Relaxed structures: Be on CdSe(10-10)

The contact is strained to fit the semiconductor's face, in one or more orientations, and the learned potential PET-MAD chose the terminations. DFT then relaxed each cell, with the semiconductor's middle held.

A periodic cell with two interfaces (Be114Cd24Se28), relaxed in r2SCAN:
166
Lattice="4.3461 7.0889 0 -4.3461 7.0889 0 -3.1753 1.1857 38.687" pbc="T T T"
Se 0 0.879 0.627
Cd 0 3.544 0.627
Se 0 7.968 0.627
Cd 0 10.633 0.627
Se 0 4.424 3.136
Cd -4.346 7.089 3.136
Cd 0 7.088 3.136
Se 0 11.513 3.136
Cd -2.173 3.544 4.391
Se -2.173 7.968 4.391
Se 2.173 7.968 4.391
Cd -2.173 10.633 4.391
Cd -2.173 6.98 6.839
Cd 2.174 6.98 6.839
Se -2.174 4.348 6.985
Se -2.175 11.437 6.985
Se -4.346 7.963 7.909
Se 0 7.966 7.906
Cd -0.002 3.487 8.309
Cd -0.002 10.579 8.306
Cd -4.35 6.987 10.362
Cd -0.004 6.987 10.356
Se -0.001 4.486 10.871
Se -0.003 11.573 10.873
Se -2.174 8.454 10.97
Se 2.169 8.453 10.97
Be -1.115 1.001 12.924
Be -3.275 4.521 12.865
Be -1.079 4.517 12.865
Be 1.07 4.52 12.864
Be -3.237 8.088 12.921
Be -1.114 8.088 12.927
Be 1.108 8.089 12.924
Be -1.079 11.608 12.867
Be -2.172 2.786 13.732
Be -0.004 2.762 13.744
Be -4.35 6.315 13.7
Be -2.176 6.291 13.717
Be -0.005 6.317 13.703
Be 2.17 6.292 13.721
Be -2.181 9.876 13.731
Be -0.003 9.848 13.752
Be -2.184 4.538 14.912
Be -0.004 4.539 14.875
Be -4.35 8.083 14.915
Be -2.177 8.086 14.892
Be -0.004 8.081 14.924
Be 2.164 8.087 14.891
Be -2.18 11.627 14.915
Be -0.007 11.628 14.878
Be -3.263 6.303 15.636
Be -1.093 6.307 15.641
Be 1.083 6.305 15.636
Be -1.093 13.395 15.64
Be -1.091 2.77 15.659
Be -3.266 9.859 15.657
Be -1.089 9.859 15.655
Be 1.081 9.857 15.653
Be -3.268 4.539 16.963
Be -1.091 4.539 16.975
Be -5.444 8.082 16.965
Be -3.263 8.084 16.956
Be -1.098 8.079 16.959
Be 1.085 8.084 16.957
Be -3.27 11.629 16.965
Be -1.091 11.629 16.963
Be -2.179 2.769 17.614
Be -4.354 6.313 17.598
Be -2.179 6.305 17.603
Be -0.007 6.314 17.6
Be -4.352 9.852 17.608
Be -2.179 9.86 17.613
Be -0.008 9.854 17.612
Be -2.178 13.394 17.601
Be -2.183 4.538 18.906
Be -0.005 4.541 18.9
Be -4.353 8.077 18.901
Be -2.18 8.077 18.896
Be -0.008 8.077 18.904
Be 2.163 8.076 18.894
Be -2.179 11.628 18.903
Be -0.009 11.629 18.899
Be -1.097 2.765 19.579
Be -3.268 6.309 19.588
Be -1.094 6.311 19.578
Be 1.081 6.309 19.587
Be -3.263 9.849 19.579
Be -1.094 9.854 19.591
Be 1.08 9.852 19.579
Be -1.096 13.395 19.572
Be -3.265 4.536 20.86
Be -1.095 4.539 20.867
Be -5.44 8.069 20.862
Be -3.271 8.076 20.861
Be -1.094 8.071 20.862
Be 1.08 8.078 20.867
Be -3.27 11.627 20.857
Be -1.096 11.633 20.86
Be -2.174 2.761 21.533
Be -4.353 6.3 21.541
Be -2.184 6.307 21.539
Be -0.007 6.309 21.549
Be -4.352 9.847 21.523
Be -0.013 9.849 21.525
Be -2.181 9.853 21.515
Be -2.183 13.39 21.545
Be -2.174 4.53 22.822
Be -0.019 4.529 22.821
Be -4.368 8.075 22.815
Be -2.183 8.078 22.839
Be 2.174 8.078 22.834
Be -2.192 11.626 22.837
Be -0.005 11.627 22.835
Be -0.014 8.078 22.85
Be -3.276 9.851 23.439
Be 1.085 9.858 23.442
Be -1.098 6.287 23.504
Be -1.094 9.852 23.476
Be -1.096 13.39 23.504
Be -1.091 2.752 23.584
Be -3.269 6.306 23.575
Be 1.07 6.304 23.587
Be -3.245 4.496 24.776
Be -1.1 4.524 24.828
Be -5.436 8.047 24.765
Be -3.288 8.127 24.789
Be -1.11 8.054 24.782
Be 1.09 8.127 24.793
Be -3.317 11.571 24.775
Be -1.091 11.62 24.797
Be -2.205 9.867 25.325
Be -0.017 9.831 25.401
Be -2.193 2.739 25.54
Be -4.338 6.332 25.53
Be -2.19 6.28 25.53
Be -2.207 13.408 25.512
Be -0.008 6.287 25.557
Be -4.349 9.793 25.653
Be -2.089 8.257 26.746
Be 1.094 8.594 27.123
Cd -1.153 11.69 27.336
Se 1.077 6.395 27.571
Se -3.268 6.597 27.572
Se -5.587 9.531 27.755
Se -0.767 9.23 28.234
Cd -1.267 4.981 28.26
Se -1.004 12.609 30.319
Cd -5.349 8.133 30.53
Cd -0.978 8.245 30.737
Se -1.003 5.622 30.791
Se -3.096 2.091 31.795
Cd -3.299 4.761 31.792
Se -3.225 9.164 31.763
Cd -3.053 11.835 31.786
Se -3.175 5.61 34.296
Cd -3.175 8.274 34.296
Cd 1.171 8.274 34.296
Se -3.175 12.698 34.296
Cd -1.002 4.73 35.55
Se -5.348 9.154 35.55
Se -1.002 9.154 35.55
Cd -1.002 11.819 35.55
Se -5.348 5.61 38.06
Se -1.002 5.61 38.06
Cd -5.348 8.274 38.06
Cd -1.002 8.274 38.06

A periodic cell with two interfaces (Be160Cd33Se39), relaxed in r2SCAN:
232
Lattice="4.3461 7.0889 0 -8.6922 7.0889 0 -0.808 -2.1821 36.9987" pbc="T T T"
Se 0 0.879 0.627
Cd -4.346 3.544 0.627
Cd 0 3.544 0.627
Se -4.346 7.968 0.627
Se 0 7.968 0.627
Cd -4.346 10.633 0.627
Cd 0 0 3.136
Se -4.346 4.424 3.136
Se 0 4.424 3.136
Cd -4.346 7.089 3.136
Cd 0 7.089 3.136
Se -4.346 11.513 3.136
Cd -2.173 3.544 4.391
Cd 2.173 3.544 4.391
Se -6.519 7.968 4.391
Se -2.173 7.968 4.391
Se 2.173 7.968 4.391
Cd -2.173 10.633 4.391
Cd -6.541 6.968 6.818
Se -2.221 4.383 6.938
Se 2.24 4.416 6.943
Cd -2.053 7.08 6.892
Cd 2.122 7.105 6.902
Se -2.175 11.403 6.985
Cd 0.011 3.448 7.902
Se -4.372 7.835 8.008
Cd -4.337 3.227 8.095
Se 0.068 0.823 8.162
Cd -4.346 10.465 8.2
Se 0.038 7.747 8.258
Cd -4.809 7.07 10.488
Se -4.258 4.353 10.72
Cd -7.899 7.732 10.668
Se -2.025 7.975 10.883
Se -0.146 4.999 11.031
Se -4.603 10.91 10.986
Se -2.382 1.502 11.091
Be -3.18 3.087 12.429
Be -1.042 6.635 12.354
Be -5.468 3.871 12.502
Be 3.345 5.252 12.544
Be -3.202 11.684 12.54
Be -0.953 2.301 12.572
Be 1.195 5.872 12.568
Be -3.316 7.41 12.579
Be -5.507 8.058 12.597
Be 1.141 1.709 12.739
Be 0.593 3.772 12.794
Be -1.497 4.495 12.825
Be -3.734 5.213 12.814
Be 2.775 7.309 12.802
Be -1.602 8.794 12.848
Be -3.812 9.537 12.779
Be -5.95 10.18 12.791
Be -5.977 5.946 12.882
Be -8.079 6.701 12.92
Be 0.645 8.055 12.866
Be -2.335 6.093 14.136
Be -0.155 9.64 14.146
Be 2 4.65 14.224
Be -4.531 6.806 14.227
Be -2.39 10.374 14.163
Be -0.187 1.11 14.303
Be -2.328 1.791 14.316
Be -0.156 5.341 14.294
Be -6.708 7.527 14.3
Be -4.543 11.063 14.267
Be -0.732 3.254 14.516
Be -2.902 3.961 14.462
Be -5.062 4.681 14.517
Be 1.429 6.803 14.526
Be -0.755 7.515 14.471
Be -2.914 8.242 14.534
Be -5.098 8.971 14.514
Be -7.308 5.406 14.587
Be 3.599 6.092 14.593
Be 1.407 2.566 14.659
Be -1.507 4.824 15.947
Be -3.668 5.549 15.918
Be -5.829 6.255 15.947
Be -1.498 9.095 15.913
Be -3.675 9.804 15.942
Be -1.529 0.579 16.006
Be 0.646 4.122 15.988
Be -8.036 6.968 15.988
Be 0.661 8.369 15.953
Be -5.845 10.512 15.967
Be -4.226 3.439 16.208
Be -6.412 4.143 16.236
Be 0.089 6.268 16.248
Be -2.062 6.992 16.221
Be -4.235 7.695 16.244
Be 0.062 2.02 16.296
Be -2.082 2.719 16.27
Be 2.252 5.562 16.27
Be -6.41 8.396 16.288
Be -4.251 11.942 16.277
Be -0.674 -0.675 17.693
Be 1.508 2.873 17.666
Be -0.681 3.576 17.699
Be -2.842 4.288 17.67
Be -4.998 4.995 17.681
Be -7.17 5.709 17.666
Be 1.491 7.121 17.693
Be -0.67 7.832 17.68
Be -2.827 8.543 17.671
Be -4.993 9.251 17.665
Be -3.392 6.444 17.939
Be -1.218 9.985 17.939
Be -1.244 1.47 17.996
Be -3.416 2.181 17.971
Be 0.93 5.014 17.985
Be -1.231 5.723 17.967
Be -5.573 7.145 17.972
Be -7.756 7.848 17.997
Be -3.402 10.691 17.963
Be -5.576 11.391 17.982
Be 0.176 2.329 19.394
Be -1.999 3.034 19.398
Be -4.173 3.739 19.418
Be -6.328 4.452 19.394
Be 2.348 5.867 19.401
Be 0.169 6.574 19.409
Be -1.995 7.277 19.417
Be -4.157 7.993 19.398
Be -6.325 8.706 19.38
Be -4.159 12.244 19.402
Be -0.391 0.212 19.713
Be -2.57 0.923 19.709
Be 1.788 3.757 19.699
Be -0.39 4.471 19.703
Be -2.558 5.18 19.691
Be -4.725 5.888 19.693
Be -6.906 6.601 19.688
Be -0.389 8.725 19.686
Be -2.557 9.429 19.693
Be -4.733 10.14 19.673
Be -1.148 1.781 21.109
Be -3.32 2.492 21.108
Be -5.501 3.194 21.122
Be 1.021 5.318 21.116
Be -1.15 6.025 21.145
Be -3.327 6.734 21.129
Be -5.489 7.452 21.11
Be -7.669 8.164 21.104
Be -3.325 10.99 21.098
Be -5.491 11.705 21.115
Be 0.46 3.208 21.401
Be -1.714 3.922 21.419
Be -3.891 4.633 21.445
Be -6.069 5.344 21.427
Be -8.244 6.054 21.412
Be 2.616 6.766 21.425
Be 0.457 7.475 21.427
Be -1.723 8.174 21.434
Be -3.907 8.883 21.415
Be -6.06 9.588 21.384
Be -0.33 0.54 22.839
Be 1.869 4.069 22.815
Be -6.848 6.896 22.828
Be -0.323 9.057 22.79
Be -2.493 9.773 22.806
Be -4.653 10.456 22.796
Be -2.471 1.235 22.869
Be -0.271 4.753 22.854
Be -2.495 5.504 22.853
Be -4.64 6.197 22.853
Be 1.304 1.949 23.133
Be -0.862 2.663 23.076
Be -7.411 4.81 23.09
Be 1.315 6.225 23.097
Be -5.236 8.345 23.102
Be -3.028 3.391 23.162
Be -5.239 4.106 23.196
Be 3.478 5.514 23.179
Be -0.85 6.918 23.185
Be -3.064 7.633 23.175
Be 0.556 3.463 24.529
Be -1.571 4.232 24.538
Be -6.044 5.725 24.543
Be -1.658 8.558 24.48
Be -3.872 9.222 24.462
Be -5.961 9.895 24.548
Be -1.681 -0.056 24.624
Be -3.81 4.946 24.616
Be -8.161 6.405 24.616
Be 0.476 7.839 24.591
Be -4.375 2.805 24.726
Be 0.02 1.406 24.848
Be -2.259 2.164 24.811
Be 2.196 4.877 24.828
Be 0.052 5.643 24.806
Be -6.539 7.829 24.753
Be -4.397 11.298 24.843
Be -6.538 3.54 24.874
Be -2.093 6.387 24.861
Be -4.429 7.128 24.856
Se -0.811 2.927 26.258
Se -7.316 5.051 26.331
Se 1.465 6.184 26.437
Se -3.44 6.066 26.53
Cd -0.894 9.139 26.879
Se 1.427 2.08 28.647
Se -3.127 2.099 28.777
Se -2.885 9.152 28.796
Cd 1.432 4.661 28.867
Cd -3.024 4.688 29.022
Cd -7.338 4.648 29.163
Cd -0.722 1.434 30.006
Se -0.784 5.652 30.048
Se -0.824 -1.293 30.091
Se -5.162 5.786 30.124
Cd -5.217 8.469 30.061
Cd -0.815 8.309 30.215
Se -5.154 2.242 32.608
Se -0.808 2.242 32.608
Cd -5.154 4.906 32.608
Cd -0.808 4.906 32.608
Se -5.154 9.331 32.608
Cd -5.154 11.995 32.608
Cd -2.981 1.362 33.862
Se -7.327 5.786 33.862
Se -2.981 5.786 33.862
Se 1.365 5.786 33.862
Cd -7.327 8.451 33.862
Cd -2.981 8.451 33.862
Se -2.981 2.242 36.371
Se 1.365 2.242 36.371
Cd -7.327 4.906 36.371
Cd -2.981 4.906 36.371
Cd 1.365 4.906 36.371
Se -2.981 9.331 36.371

A periodic cell with two interfaces (Be105Cd21Se27), relaxed in r2SCAN:
153
Lattice="4.3461 7.0889 0 -4.3461 7.0889 0 -0.6685 -5.9657 37.4384" pbc="T T T"
Se 0 0.879 0.627
Cd 0 3.544 0.627
Se 0 7.968 0.627
Cd 0 10.633 0.627
Cd 0 0 3.136
Se 0 4.424 3.136
Cd 0 7.088 3.136
Se 0 11.513 3.136
Cd -2.173 3.544 4.391
Cd 2.173 3.544 4.391
Se -2.173 7.968 4.391
Se 2.173 7.968 4.391
Cd -2.218 6.989 6.822
Se -2.073 4.362 6.942
Se 2.185 4.491 6.88
Cd 2.274 7.15 6.935
Se -0.066 8.033 7.956
Cd 0.007 10.68 8.095
Cd 0.104 3.526 8.236
Se 0.112 0.868 8.323
Se -4.123 5.039 10.403
Cd -0.924 7.778 10.355
Be -0.222 0.305 10.464
Se -2.101 2.108 10.594
Se 0.837 4.848 10.576
Be -0.71 11.143 12.248
Be -1.714 0.745 12.332
Be -1.036 2.972 12.299
Be 1.281 3.461 12.26
Be -2.795 4.657 12.264
Be -0.549 5.221 12.299
Be -0.069 -0.75 12.363
Be 0.664 1.303 12.358
Be 1.893 5.728 12.351
Be -2.094 6.853 12.41
Be -1.405 8.982 12.427
Be 0.837 9.451 12.354
Be 0.153 7.329 12.521
Be 0.227 2.644 14.045
Be -3.774 3.74 14.047
Be -1.462 4.249 14.042
Be -2.131 2.083 14.137
Be 2.559 3.248 14.076
Be 0.828 4.838 14.107
Be 3.253 5.387 14.053
Be -3.153 5.941 14.092
Be 1.553 7.023 14.082
Be -2.437 8.118 14.134
Be -0.444 0.511 14.159
Be -0.814 6.451 14.162
Be -0.115 8.64 14.165
Be 3.597 4.086 15.835
Be -2.767 4.62 15.841
Be 1.92 5.694 15.848
Be -0.092 -0.824 15.874
Be -1.765 0.807 15.881
Be 0.582 1.349 15.891
Be -1.086 2.973 15.857
Be 1.247 3.531 15.861
Be -0.435 5.154 15.865
Be -2.109 6.817 15.881
Be 0.242 7.344 15.883
Be -1.425 8.985 15.889
Be 0.911 9.529 15.876
Be 0.211 2.654 17.638
Be 2.56 3.208 17.633
Be -3.798 3.747 17.625
Be -1.461 4.29 17.621
Be 0.878 4.836 17.645
Be 3.234 5.375 17.626
Be -3.133 5.927 17.641
Be -0.79 6.468 17.645
Be 1.552 7.018 17.631
Be -0.453 0.479 17.653
Be 1.886 1.018 17.651
Be -2.128 2.105 17.655
Be -0.12 8.649 17.658
Be -0.092 -0.83 19.42
Be -1.762 0.809 19.418
Be 0.581 1.344 19.407
Be -3.429 2.432 19.416
Be -1.093 2.983 19.421
Be 1.25 3.529 19.417
Be 3.589 4.081 19.389
Be -2.764 4.617 19.408
Be -0.425 5.161 19.396
Be 1.919 5.704 19.412
Be -2.092 6.806 19.415
Be 0.24 7.345 19.414
Be -1.424 8.985 19.426
Be -1.131 -1.705 21.169
Be -0.455 0.484 21.191
Be 1.909 1.021 21.181
Be -2.132 2.112 21.205
Be 0.226 2.655 21.195
Be 2.549 3.208 21.183
Be -3.802 3.753 21.173
Be -1.457 4.29 21.171
Be 0.879 4.828 21.183
Be -3.128 5.938 21.192
Be -0.781 6.451 21.178
Be 1.544 7.021 21.182
Be -0.117 8.65 21.201
Be -0.769 -2.988 22.876
Be -0.09 -0.844 22.944
Be -1.793 0.82 22.939
Be 0.63 1.315 22.899
Be -0.442 5.127 22.885
Be -2.096 6.809 22.945
Be 2.95 1.937 22.985
Be -3.442 2.44 22.954
Be -1.059 2.939 23.01
Be 1.25 3.518 23.022
Be -2.751 4.653 22.955
Be 1.881 5.709 22.976
Be 0.26 7.325 22.959
Be -0.487 0.471 24.628
Be -3.803 3.812 24.642
Be -0.832 6.422 24.646
Be -1.153 -1.68 24.656
Be 1.193 -1.064 24.698
Be -2.768 -0.072 24.716
Be 2.015 1.02 24.669
Be -2.163 2.105 24.719
Be 2.615 3.219 24.721
Be -1.529 4.244 24.672
Be 0.857 4.851 24.713
Be 0.227 2.618 24.795
Be -0.087 8.635 24.766
Se -0.714 -2.9 26.377
Se 0.669 1.076 26.374
Se -0.531 5.139 26.369
Se -3.07 1.185 26.462
Se 1.529 5.306 29.22
Se -2.833 5.354 29.173
Cd -2.856 0.724 29.635
Cd 1.475 0.738 29.752
Cd -0.636 -2.401 30.505
Se -0.704 1.978 30.522
Cd -0.668 4.709 30.495
Se -0.669 9.052 30.515
Se -0.669 -1.542 33.047
Cd -0.669 1.123 33.047
Se -0.669 5.547 33.047
Cd -0.669 8.212 33.047
Se -2.842 2.003 34.302
Se 1.505 2.003 34.302
Cd -2.842 4.667 34.302
Cd 1.505 4.667 34.302
Se -2.842 -1.542 36.811
Se 1.505 -1.542 36.811
Cd -2.842 1.123 36.811
Cd 1.505 1.123 36.811
